Relaxed structures from a DFT study of Ga on Si's site at the double Shockley stacking fault (6,2) on (0001) in SiC (P63mc); 4H polytype

They can include metastable forms, forms that only their symmetry keeps from distorting, and reference structures, such as a clean host or a free molecule. Many lattices were held, and may come from another functional. Learned potentials proposed many of the starting structures, and made any amorphous part.

A periodic cell with the fault and a point defect at one site (144 C, 1 Ga and 143 Si atoms, charge -1), relaxed in r2SCAN:
288
Lattice="9.2277 -5.3276 0 0 10.6552 0 -1.538 0.8879 30.1994" pbc="T T T"
Si 4.615 -2.664 0.005
Si 7.691 -2.664 0.006
Si 0.001 -0.001 0.005
Si 3.077 0 0.005
Si 6.153 -0.001 0.005
Si 1.539 2.664 0.005
Si 4.614 2.664 0.006
Si 7.69 2.663 0.006
Si 0.001 5.327 0.006
Si 3.077 5.328 0.006
Si 6.152 5.327 0.006
Si 1.538 7.991 0.005
C 4.615 -2.664 1.895
C 7.691 -2.664 1.895
C 0.001 0 1.895
C 3.077 -0.001 1.895
C 6.153 -0.001 1.895
C 1.539 2.663 1.895
C 4.615 2.664 1.895
C 7.691 2.663 1.895
C 0.001 5.327 1.896
C 3.077 5.327 1.895
C 6.153 5.327 1.896
C 1.539 7.991 1.895
Si 7.691 -4.44 2.525
Si 3.077 -1.776 2.525
Si 6.153 -1.776 2.525
Si 1.539 0.887 2.525
Si 4.615 0.887 2.525
Si 7.69 0.887 2.525
Si 0.001 3.551 2.525
Si 3.077 3.551 2.525
Si 6.153 3.551 2.525
Si 1.539 6.215 2.525
Si 4.615 6.215 2.525
Si 0.001 8.879 2.525
C 7.69 -4.44 4.419
C 3.077 -1.776 4.418
C 6.153 -1.776 4.418
C 1.539 0.888 4.418
C 4.615 0.887 4.418
C 7.69 0.888 4.419
C 0.001 3.551 4.418
C 3.076 3.551 4.419
C 6.153 3.551 4.418
C 1.539 6.215 4.419
C 4.615 6.215 4.419
C 0.001 8.879 4.418
Si 4.615 -2.664 5.043
Si 7.691 -2.664 5.043
Si 0.001 0 5.043
Si 3.077 0 5.043
Si 6.153 0 5.043
Si 1.539 2.663 5.043
Si 4.615 2.663 5.043
Si 7.691 2.663 5.043
Si 0.001 5.327 5.043
Si 3.077 5.327 5.043
Si 6.153 5.327 5.043
Si 1.539 7.991 5.043
C 4.614 -2.664 6.928
C 7.69 -2.664 6.928
C 0 0 6.928
C 3.076 0 6.927
C 6.152 0 6.928
C 1.538 2.664 6.928
C 4.614 2.664 6.928
C 7.69 2.664 6.928
C 0 5.328 6.928
C 3.076 5.327 6.928
C 6.152 5.327 6.928
C 1.538 7.991 6.928
Si 6.152 -3.552 7.562
Si 1.538 -0.888 7.561
Si 4.614 -0.888 7.562
Si 7.69 -0.888 7.562
Si 0 1.776 7.562
Si 3.076 1.776 7.562
Si 6.152 1.776 7.562
Si 1.538 4.44 7.562
Si 4.614 4.439 7.562
Si 7.69 4.44 7.562
Si 0 7.103 7.562
Si 3.076 7.103 7.562
C 6.152 -3.552 9.451
C 1.538 -0.888 9.45
C 4.614 -0.888 9.451
C 7.69 -0.888 9.451
C 0 1.776 9.451
C 3.076 1.776 9.45
C 6.152 1.776 9.451
C 1.538 4.44 9.451
C 4.614 4.44 9.451
C 7.69 4.44 9.452
C 0 7.103 9.451
C 3.076 7.103 9.451
Si 4.614 -2.664 10.081
Si 7.69 -2.664 10.08
Si 0 0 10.081
Si 3.076 0 10.081
Si 6.152 0 10.081
Si 1.538 2.664 10.081
Si 4.613 2.663 10.08
Si 7.69 2.664 10.081
Si 0 5.328 10.081
Si 3.076 5.328 10.081
Si 6.152 5.328 10.081
Si 1.538 7.992 10.08
C 4.614 -2.664 11.962
C 7.691 -2.664 11.96
C 0 0 11.962
C 3.076 0 11.962
C 6.152 0 11.962
C 1.538 2.663 11.962
C 4.613 2.663 11.96
C 7.69 2.664 11.962
C 0 5.328 11.962
C 3.076 5.328 11.962
C 6.152 5.327 11.963
C 1.538 7.992 11.96
Si 7.69 -4.439 12.595
Si 3.076 -1.776 12.595
Si 6.154 -1.777 12.593
Si 1.538 0.888 12.597
Si 4.613 0.888 12.595
Si 7.69 0.888 12.596
Si 0 3.551 12.595
Si 3.076 3.551 12.595
Si 6.15 3.551 12.593
Si 1.538 6.218 12.593
Si 4.614 6.215 12.596
Si 0.001 8.88 12.595
C 7.69 -4.441 14.475
C 3.076 -1.775 14.475
C 6.156 -1.778 14.472
C 1.538 0.888 14.476
C 4.613 0.887 14.475
C 7.69 0.888 14.477
C 6.148 3.549 14.472
C 0.001 3.551 14.475
C 3.075 3.551 14.475
C 1.538 6.22 14.472
C 4.614 6.215 14.477
C 0 8.88 14.475
Si 6.154 -3.553 15.11
Si 1.538 -0.887 15.114
Si 4.619 -0.891 15.104
Si 7.692 -0.889 15.11
Si 0.001 1.775 15.114
Si 3.075 1.775 15.114
Si 6.15 1.774 15.11
Si 1.538 4.445 15.104
Si 4.612 4.438 15.11
Si 7.685 4.437 15.104
Si 0 7.106 15.11
Si 3.076 7.106 15.11
C 1.538 -0.886 16.992
C 4.625 -0.894 16.975
C 7.694 -0.889 16.991
C 0.002 1.774 16.992
C 3.074 1.775 16.992
C 6.149 1.773 16.991
C 4.61 4.438 16.991
C 7.679 4.433 16.975
C 1.538 4.452 16.975
C -0.001 7.107 16.991
C 3.077 7.107 16.991
C 6.155 7.101 16.991
Si 4.619 -2.664 17.623
Si 7.695 -2.667 17.626
Si 3.089 -0.008 17.627
Si 6.154 -0.005 17.623
Si 1.538 2.679 17.627
Si 4.609 2.66 17.626
Si 7.685 2.664 17.623
Si 0.003 5.332 17.623
Si 3.074 5.331 17.623
Si 6.15 5.323 17.623
Si 1.538 7.997 17.625
Si -0.013 10.647 17.627
C 7.695 -2.667 19.509
C 3.166 -0.052 19.47
C 6.169 -0.005 19.508
C 4.609 2.661 19.509
C 7.677 2.651 19.508
C 1.538 2.768 19.47
C -0.004 5.345 19.508
C 3.081 5.344 19.508
C 6.135 5.323 19.508
C 1.538 7.997 19.509
C 4.627 7.979 19.508
C -0.09 10.603 19.47
Si 3.09 -1.772 20.123
Si 6.159 -1.78 20.13
Ga 1.538 0.888 20.131
Si 4.618 0.873 20.124
Si 7.69 0.888 20.13
Si 6.145 3.548 20.13
Si 0.011 3.562 20.124
Si 3.066 3.562 20.123
Si 1.538 6.223 20.13
Si 4.614 6.215 20.13
Si 7.686 6.201 20.123
Si -0.014 8.883 20.124
C 7.691 -4.44 22.022
C 3.076 -1.775 22.022
C 6.153 -1.776 22.023
C 4.613 0.887 22.022
C 7.69 0.888 22.023
C 0.001 3.551 22.022
C 3.076 3.55 22.022
C 6.152 3.551 22.023
C 1.538 6.216 22.023
C 4.614 6.215 22.023
C 0.001 8.88 22.022
C 1.538 0.888 22.135
Si 6.155 -3.554 22.647
Si 4.612 -0.887 22.647
Si 7.693 -0.89 22.647
Si 6.149 1.774 22.647
Si 1.538 4.436 22.647
Si 4.611 4.438 22.647
Si 7.693 4.441 22.647
Si 0 7.107 22.647
Si 3.076 7.107 22.647
Si 1.538 -0.879 22.662
Si 0.008 1.771 22.662
Si 3.068 1.771 22.662
C 6.151 -3.552 24.548
C 4.613 -0.888 24.55
C 7.689 -0.887 24.548
C 6.154 1.776 24.548
C 1.539 4.438 24.55
C 4.615 4.44 24.548
C 0 7.102 24.548
C 3.077 7.102 24.548
C -0.01 1.782 24.565
C 3.087 1.782 24.565
C 7.691 4.44 24.55
C 1.538 9.755 24.565
Si 7.689 -4.438 25.171
Si 6.151 -1.776 25.166
Si 1.538 0.888 25.163
Si 4.616 0.889 25.171
Si 7.69 0.888 25.166
Si -0.002 3.552 25.171
Si 3.079 3.552 25.171
Si 6.153 3.552 25.166
Si 1.538 6.214 25.166
Si 4.614 6.215 25.166
Si 0.001 8.877 25.171
Si 3.076 8.877 25.171
C 3.079 -1.778 27.064
C 6.153 -1.777 27.06
C 1.539 0.888 27.061
C 4.617 0.886 27.064
C 7.69 0.887 27.06
C 0.001 3.554 27.064
C 3.077 3.554 27.064
C 6.152 3.551 27.06
C 1.539 6.216 27.06
C 4.615 6.215 27.06
C 7.688 6.214 27.064
C -0.002 8.878 27.064
Si 4.616 -2.665 27.688
Si 7.691 -2.664 27.687
Si 0.001 0 27.687
Si 3.077 0 27.687
Si 6.153 -0.001 27.688
Si 1.539 2.663 27.687
Si 4.614 2.663 27.688
Si 7.689 2.663 27.688
Si 0.001 5.328 27.688
Si 3.076 5.328 27.688
Si 6.152 5.327 27.688
Si 1.539 7.991 27.687
C 4.616 -2.665 29.585
C 7.691 -2.664 29.585
C 0.001 0 29.585
C 3.077 0 29.585
C 6.153 -0.001 29.585
C 1.539 2.664 29.585
C 4.615 2.663 29.585
C 7.69 2.663 29.585
C 0.001 5.328 29.585
C 3.076 5.328 29.585
C 6.152 5.327 29.585
C 1.539 7.991 29.585

A periodic cell with the fault and a point defect at one site (144 C, 1 Ga and 143 Si atoms, charge -1), relaxed in r2SCAN:
288
Lattice="9.2277 -5.3276 0 0 10.6552 0 -1.538 0.8879 30.1994" pbc="T T T"
Si 4.619 -2.663 0.01
Si 7.695 -2.666 0.012
Si 3.089 -0.007 0.016
Si 6.154 -0.004 0.01
Si 1.538 2.679 0.016
Si 4.608 2.661 0.012
Si 7.684 2.664 0.01
Si 0.002 5.333 0.01
Si 3.073 5.333 0.01
Si 6.149 5.324 0.01
Si 9.215 5.321 0.016
Si 1.538 7.998 0.012
C 7.695 -2.667 1.894
C 3.166 -0.051 1.857
C 6.169 -0.004 1.893
C 4.608 2.661 1.895
C 7.677 2.652 1.893
C 1.538 2.768 1.857
C -0.005 5.346 1.894
C 3.08 5.346 1.893
C 6.134 5.323 1.893
C 1.538 7.998 1.894
C 4.627 7.979 1.893
C -0.089 10.604 1.857
Si 3.091 -1.771 2.515
Si 6.159 -1.779 2.521
Ga 1.538 0.888 2.527
Si 4.618 0.873 2.515
Si 7.69 0.889 2.521
Si 6.145 3.548 2.521
Si 0.012 3.564 2.515
Si 3.064 3.564 2.515
Si 1.538 6.224 2.521
Si 4.614 6.216 2.521
Si 7.686 6.2 2.515
Si -0.016 8.884 2.514
C 3.078 -1.773 4.418
C 6.153 -1.776 4.419
C 4.613 0.886 4.418
C 7.69 0.888 4.42
C 0.003 3.552 4.418
C 3.073 3.553 4.418
C 6.151 3.551 4.419
C 1.538 6.218 4.419
C 4.614 6.216 4.42
C 7.691 6.213 4.418
C -0.002 8.882 4.418
C 1.538 0.888 4.531
Si 4.612 -2.661 5.037
Si 7.694 -2.666 5.033
Si 6.149 0.001 5.037
Si 4.61 2.662 5.033
Si 7.691 2.666 5.037
Si 0.001 5.326 5.037
Si 3.075 5.326 5.037
Si 6.154 5.328 5.037
Si 1.538 7.997 5.033
Si 0.008 0.005 5.053
Si 3.068 0.005 5.053
Si 1.538 2.655 5.053
C 4.616 -2.664 6.932
C 7.691 -2.664 6.93
C 3.086 -0.005 6.95
C 6.153 -0.001 6.932
C 1.538 2.676 6.95
C 4.613 2.664 6.93
C 7.688 2.664 6.932
C 0.001 5.33 6.932
C 3.075 5.33 6.932
C 6.151 5.327 6.932
C 1.538 7.993 6.93
C -0.01 10.65 6.95
Si 6.153 -3.552 7.556
Si 1.538 -0.886 7.561
Si 4.617 -0.889 7.565
Si 7.691 -0.888 7.556
Si 0.001 1.775 7.561
Si 3.075 1.776 7.561
Si 6.151 1.775 7.556
Si 1.538 4.444 7.564
Si 4.612 4.44 7.556
Si 7.687 4.438 7.564
Si 0 7.106 7.556
Si 3.076 7.106 7.556
C 6.153 -3.552 9.456
C 1.538 -0.888 9.46
C 4.618 -0.889 9.462
C 7.691 -0.888 9.456
C 0 1.777 9.46
C 3.076 1.777 9.46
C 6.151 1.776 9.456
C 1.538 4.444 9.462
C 4.613 4.44 9.456
C 7.686 4.438 9.462
C 0 7.105 9.456
C 3.077 7.105 9.456
Si 4.615 -2.664 10.077
Si 7.69 -2.663 10.076
Si -0.001 0 10.077
Si 3.077 0 10.077
Si 6.153 0 10.077
Si 1.538 2.665 10.076
Si 4.614 2.664 10.076
Si 7.689 2.663 10.077
Si 0 5.33 10.077
Si 3.076 5.33 10.077
Si 6.151 5.328 10.077
Si 1.538 7.992 10.076
C 4.614 -2.664 11.969
C 7.69 -2.663 11.968
C 0 0 11.969
C 3.077 0 11.969
C 6.153 0.001 11.969
C 1.538 2.664 11.969
C 4.615 2.665 11.968
C 7.69 2.663 11.969
C 0 5.328 11.969
C 3.077 5.329 11.969
C 6.151 5.328 11.969
C 1.538 7.991 11.968
Si 7.69 -4.439 12.591
Si 3.076 -1.776 12.591
Si 6.152 -1.775 12.591
Si 1.538 0.888 12.591
Si 4.615 0.888 12.591
Si 7.69 0.888 12.593
Si 0 3.552 12.591
Si 3.076 3.552 12.591
Si 6.152 3.552 12.592
Si 1.538 6.216 12.591
Si 4.614 6.216 12.593
Si 0 8.879 12.591
C 7.69 -4.439 14.481
C 3.076 -1.776 14.482
C 6.152 -1.775 14.482
C 1.538 0.888 14.481
C 4.614 0.888 14.481
C 7.69 0.888 14.482
C 0 3.552 14.481
C 3.076 3.552 14.482
C 6.152 3.552 14.482
C 1.538 6.216 14.481
C 4.614 6.216 14.482
C 0 8.879 14.481
Si 6.152 -3.551 15.106
Si 1.538 -0.888 15.106
Si 4.614 -0.887 15.106
Si 7.69 -0.888 15.106
Si 0 1.776 15.106
Si 3.076 1.776 15.106
Si 6.152 1.776 15.106
Si 1.538 4.44 15.106
Si 4.614 4.44 15.106
Si 7.69 4.44 15.106
Si 0 7.104 15.106
Si 3.076 7.104 15.106
C 6.152 -3.551 16.994
C 1.538 -0.888 16.994
C 4.615 -0.888 16.994
C 7.69 -0.888 16.994
C 0.001 1.776 16.994
C 3.077 1.776 16.994
C 6.152 1.776 16.994
C 1.539 4.44 16.994
C 4.615 4.44 16.994
C 7.69 4.44 16.994
C 0.001 7.104 16.994
C 3.077 7.104 16.994
Si 4.614 -2.663 17.621
Si 7.691 -2.664 17.621
Si 0.001 0 17.621
Si 3.076 0 17.621
Si 6.152 0 17.621
Si 1.538 2.664 17.621
Si 4.614 2.664 17.621
Si 7.69 2.664 17.621
Si 0.001 5.328 17.621
Si 3.076 5.328 17.621
Si 6.153 5.328 17.621
Si 1.539 7.992 17.621
C 4.614 -2.663 19.507
C 7.69 -2.664 19.507
C 0 0 19.507
C 3.076 0 19.507
C 6.152 0 19.507
C 1.538 2.664 19.507
C 4.614 2.664 19.507
C 7.69 2.664 19.507
C 0 5.328 19.506
C 3.076 5.328 19.507
C 6.152 5.328 19.507
C 1.538 7.992 19.507
Si 7.69 -4.439 20.135
Si 3.076 -1.775 20.135
Si 6.152 -1.776 20.135
Si 1.538 0.888 20.135
Si 4.614 0.888 20.135
Si 7.69 0.888 20.135
Si 0 3.552 20.135
Si 3.076 3.552 20.135
Si 6.152 3.552 20.135
Si 1.538 6.216 20.135
Si 4.614 6.216 20.135
Si 0 8.88 20.135
C 7.69 -4.439 22.019
C 3.076 -1.775 22.018
C 6.152 -1.775 22.019
C 1.538 0.888 22.019
C 4.614 0.888 22.018
C 7.69 0.888 22.018
C 0 3.552 22.019
C 3.076 3.552 22.018
C 6.152 3.553 22.018
C 1.538 6.216 22.018
C 4.614 6.216 22.018
C 0 8.88 22.018
Si 6.152 -3.551 22.655
Si 1.538 -0.887 22.654
Si 4.614 -0.887 22.654
Si 7.69 -0.888 22.654
Si 0 1.776 22.655
Si 3.076 1.776 22.655
Si 6.152 1.776 22.652
Si 1.538 4.44 22.654
Si 4.614 4.44 22.654
Si 7.69 4.44 22.654
Si 0 7.104 22.654
Si 3.076 7.104 22.652
C 6.152 -3.551 24.542
C 1.538 -0.887 24.542
C 4.614 -0.887 24.541
C 7.69 -0.887 24.542
C 0 1.776 24.542
C 3.075 1.776 24.542
C 6.152 1.776 24.538
C 1.537 4.44 24.542
C 4.613 4.44 24.541
C 7.689 4.44 24.542
C 0 7.105 24.541
C 3.075 7.104 24.538
Si 7.69 -4.439 25.175
Si 3.076 -1.776 25.171
Si 6.152 -1.776 25.174
Si 1.538 0.889 25.175
Si 4.615 0.889 25.171
Si 7.689 0.889 25.171
Si 0 3.552 25.175
Si 3.075 3.552 25.174
Si 6.151 3.551 25.171
Si 1.538 6.217 25.171
Si 4.612 6.217 25.171
Si 0 8.88 25.173
C 3.077 -1.777 27.049
C 4.616 0.889 27.049
C 7.688 0.891 27.049
C 6.15 3.55 27.049
C 1.539 6.218 27.049
C 4.611 6.216 27.049
C 7.689 -4.44 27.054
C 6.152 -1.776 27.053
C 1.539 0.888 27.053
C 0 3.553 27.053
C 3.075 3.552 27.053
C 0 8.881 27.053
Si 4.615 -2.665 27.692
Si 7.691 -2.664 27.697
Si 0 0.002 27.697
Si 3.08 -0.002 27.687
Si 6.153 0 27.692
Si 1.537 2.664 27.697
Si 4.612 2.663 27.692
Si 7.689 2.666 27.691
Si 0 5.334 27.687
Si 3.074 5.328 27.691
Si 6.147 5.326 27.687
Si 1.538 7.994 27.691
C 7.691 -2.664 29.58
C 0 0.003 29.58
C 3.087 -0.006 29.563
C 6.156 0 29.578
C 1.536 2.663 29.58
C 4.611 2.661 29.578
C 7.688 2.668 29.578
C 0 5.341 29.563
C 3.071 5.328 29.578
C 6.141 5.322 29.563
C 1.539 7.996 29.578
C 4.616 7.989 29.578

A periodic cell with the fault and a point defect at one site (144 C, 1 Ga and 143 Si atoms, charge -1), relaxed in r2SCAN:
288
Lattice="9.2277 -5.3276 0 0 10.6552 0 -1.538 0.8879 30.1994" pbc="T T T"
Si 4.619 -2.666 0.001
Ga 0 0.001 0.015
Si 6.152 0 0.005
Si 4.609 2.661 0.001
Si 0 5.334 0.001
Si 3.076 5.328 0.005
C 4.615 -2.664 1.895
C 7.691 -2.664 1.894
C 3.076 0.001 1.894
C 6.152 0 1.896
C 1.538 2.663 1.894
C 4.614 2.664 1.895
C 7.691 2.665 1.894
C 0.001 5.329 1.895
C 3.077 5.328 1.896
C 6.153 5.328 1.894
C 1.538 7.992 1.894
C 0.001 0 2.013
Si 7.697 -4.443 2.536
Si 3.074 -1.774 2.519
Si 6.155 -1.777 2.52
Si 1.532 0.884 2.536
Si 4.612 0.887 2.52
Si 7.69 0.892 2.52
Si 0.001 3.549 2.519
Si 3.074 3.55 2.52
Si 6.155 3.554 2.52
Si 1.538 6.219 2.52
Si 4.617 6.214 2.52
Si 0.001 8.888 2.536
C 7.68 -4.433 4.438
C 3.075 -1.775 4.422
C 6.152 -1.775 4.421
C 1.549 0.894 4.438
C 4.616 0.889 4.421
C 7.69 0.887 4.421
C 0.001 3.55 4.422
C 3.078 3.553 4.421
C 6.154 3.553 4.422
C 1.539 6.214 4.421
C 4.613 6.216 4.421
C 0.001 8.867 4.438
Si 4.613 -2.663 5.038
Si 7.688 -2.663 5.044
Si 0.001 0 5.035
Si 3.078 0.002 5.044
Si 6.153 0 5.038
Si 1.541 2.665 5.044
Si 4.616 2.665 5.038
Si 7.691 2.662 5.044
Si 0.001 5.327 5.038
Si 3.077 5.328 5.038
Si 6.151 5.33 5.044
Si 1.538 7.989 5.044
C 4.615 -2.664 6.932
C 7.69 -2.661 6.936
C 0 0 6.933
C 3.079 -0.001 6.936
C 6.152 0 6.932
C 1.538 2.667 6.936
C 4.614 2.664 6.932
C 7.688 2.663 6.937
C 0 5.329 6.932
C 3.076 5.328 6.932
C 6.15 5.327 6.936
C 1.541 7.99 6.936
Si 6.153 -3.551 7.559
Si 1.538 -0.888 7.559
Si 4.615 -0.888 7.56
Si 7.69 -0.886 7.56
Si 0 1.776 7.559
Si 3.076 1.776 7.56
Si 6.151 1.776 7.56
Si 1.538 4.441 7.56
Si 4.613 4.439 7.56
Si 7.69 4.44 7.559
Si 0 7.104 7.56
Si 3.078 7.103 7.56
C 6.152 -3.551 9.457
C 1.538 -0.888 9.457
C 4.615 -0.888 9.457
C 7.69 -0.886 9.457
C 0 1.776 9.457
C 3.076 1.776 9.457
C 6.151 1.776 9.457
C 1.538 4.441 9.457
C 4.613 4.44 9.457
C 7.69 4.44 9.457
C 0 7.104 9.457
C 3.077 7.103 9.457
Si 4.615 -2.664 10.078
Si 7.69 -2.663 10.077
Si 0 0 10.077
Si 3.076 0 10.077
Si 6.152 0.001 10.078
Si 1.538 2.665 10.077
Si 4.614 2.664 10.078
Si 7.69 2.664 10.077
Si 0 5.329 10.078
Si 3.076 5.328 10.078
Si 6.152 5.328 10.077
Si 1.539 7.992 10.077
C 4.614 -2.664 11.967
C 7.69 -2.663 11.967
C 0 0 11.967
C 3.076 0 11.967
C 6.152 0 11.967
C 1.538 2.664 11.967
C 4.614 2.664 11.968
C 7.69 2.664 11.967
C 0.001 5.328 11.968
C 3.077 5.328 11.967
C 6.152 5.328 11.967
C 1.538 7.992 11.967
Si 7.69 -4.439 12.592
Si 3.076 -1.776 12.592
Si 6.152 -1.776 12.592
Si 1.538 0.888 12.592
Si 4.614 0.888 12.592
Si 7.69 0.888 12.592
Si 0.001 3.552 12.592
Si 3.076 3.552 12.592
Si 6.152 3.552 12.592
Si 1.539 6.216 12.592
Si 4.614 6.216 12.592
Si 0 8.88 12.592
C 7.69 -4.439 14.48
C 3.076 -1.775 14.48
C 6.152 -1.775 14.48
C 1.538 0.888 14.48
C 4.614 0.888 14.48
C 7.69 0.888 14.48
C 0 3.552 14.48
C 3.076 3.552 14.48
C 6.152 3.552 14.48
C 1.538 6.216 14.48
C 4.614 6.216 14.48
C 0 8.88 14.48
Si 6.152 -3.551 15.107
Si 1.538 -0.887 15.106
Si 4.614 -0.888 15.106
Si 7.69 -0.888 15.107
Si 0 1.776 15.106
Si 3.076 1.776 15.107
Si 6.152 1.776 15.107
Si 1.538 4.44 15.107
Si 4.614 4.44 15.107
Si 7.69 4.44 15.106
Si 0 7.104 15.107
Si 3.076 7.104 15.107
C 6.152 -3.551 16.993
C 1.538 -0.887 16.992
C 4.614 -0.888 16.992
C 7.69 -0.888 16.992
C 0.001 1.776 16.992
C 3.076 1.776 16.992
C 6.152 1.776 16.992
C 1.539 4.44 16.992
C 4.615 4.44 16.992
C 7.69 4.44 16.992
C 0.001 7.104 16.992
C 3.076 7.104 16.992
Si 4.614 -2.663 17.621
Si 7.69 -2.663 17.621
Si 0 0.001 17.621
Si 3.076 0 17.621
Si 6.152 0 17.621
Si 1.538 2.664 17.621
Si 4.614 2.664 17.621
Si 7.69 2.664 17.621
Si 0.001 5.328 17.621
Si 3.077 5.328 17.621
Si 6.152 5.328 17.621
Si 1.538 7.992 17.621
C 4.614 -2.663 19.505
C 7.69 -2.663 19.505
C 0 0.001 19.505
C 3.076 0.001 19.505
C 6.152 0 19.505
C 1.538 2.664 19.505
C 4.614 2.664 19.505
C 7.69 2.664 19.505
C 0 5.328 19.505
C 3.077 5.328 19.505
C 6.152 5.328 19.505
C 1.538 7.992 19.505
Si 7.69 -4.439 20.136
Si 3.076 -1.775 20.135
Si 6.152 -1.776 20.136
Si 1.538 0.889 20.136
Si 4.614 0.888 20.135
Si 7.69 0.888 20.135
Si 0 3.552 20.136
Si 3.076 3.552 20.135
Si 6.152 3.552 20.136
Si 1.538 6.216 20.135
Si 4.614 6.216 20.136
Si 0 8.88 20.136
C 7.69 -4.439 22.017
C 3.075 -1.775 22.015
C 6.152 -1.775 22.017
C 1.538 0.889 22.017
C 4.614 0.889 22.015
C 7.69 0.888 22.015
C 0 3.552 22.017
C 3.077 3.553 22.015
C 6.152 3.552 22.017
C 1.538 6.216 22.015
C 4.614 6.217 22.017
C 0 8.88 22.017
Si 6.152 -3.551 22.656
Si 1.538 -0.887 22.654
Si 4.613 -0.887 22.653
Si 7.69 -0.887 22.654
Si -0.001 1.776 22.656
Si 3.077 1.777 22.653
Si 6.152 1.776 22.653
Si 1.539 4.441 22.653
Si 4.614 4.44 22.654
Si 7.69 4.441 22.656
Si 0 7.103 22.653
Si 3.075 7.105 22.653
C 6.152 -3.551 24.542
C 1.537 -0.887 24.54
C 4.612 -0.886 24.538
C 7.69 -0.888 24.54
C -0.001 1.776 24.542
C 3.077 1.778 24.538
C 6.152 1.774 24.538
C 1.54 4.441 24.538
C 4.614 4.441 24.54
C 7.69 4.441 24.542
C -0.001 7.102 24.538
C 3.074 7.106 24.538
Si 7.69 -4.439 25.185
Si 3.075 -1.774 25.173
Si 6.149 -1.774 25.171
Si 1.54 0.89 25.171
Si 4.614 0.889 25.171
Si 7.69 0.887 25.173
Si 6.152 3.55 25.171
Si 0.002 3.553 25.171
Si 3.077 3.553 25.173
Si 1.538 6.216 25.171
Si 4.612 6.218 25.171
Si -0.001 8.878 25.171
C 6.147 -1.772 27.044
C 1.544 0.891 27.044
C 6.151 3.546 27.045
C 0.005 3.556 27.045
C 4.608 6.219 27.045
C 0.001 8.874 27.045
C 7.69 -4.439 27.064
C 3.075 -1.775 27.054
C 4.614 0.889 27.051
C 7.69 0.888 27.054
C 3.077 3.553 27.054
C 1.538 6.216 27.051
Si 4.616 -2.664 27.689
Si 7.69 -2.65 27.696
Si 0.012 -0.006 27.696
Si 3.077 0.002 27.692
Si 6.151 0.001 27.692
Si 1.536 2.663 27.689
Si 4.614 2.663 27.692
Si 7.69 2.667 27.689
Si 0.002 5.329 27.692
Si 3.075 5.329 27.692
Si 6.14 5.322 27.696
Si 1.538 7.991 27.692
C 7.69 -2.559 29.543
C 0.091 -0.052 29.544
C 6.062 5.276 29.543
C 4.618 -2.666 29.579
C 3.093 -0.002 29.582
C 6.146 0.017 29.582
C 1.534 2.662 29.579
C 4.603 2.651 29.582
C 7.69 2.669 29.579
C 0.007 5.345 29.582
C 3.059 5.325 29.582
C 1.549 7.979 29.582
Si 6.162 -1.766 30.195
Si 1.542 0.875 30.195
Si -0.009 3.562 30.195
Si 6.139 3.556 30.195
Si 4.611 6.203 30.195
Si 0.013 8.884 30.195
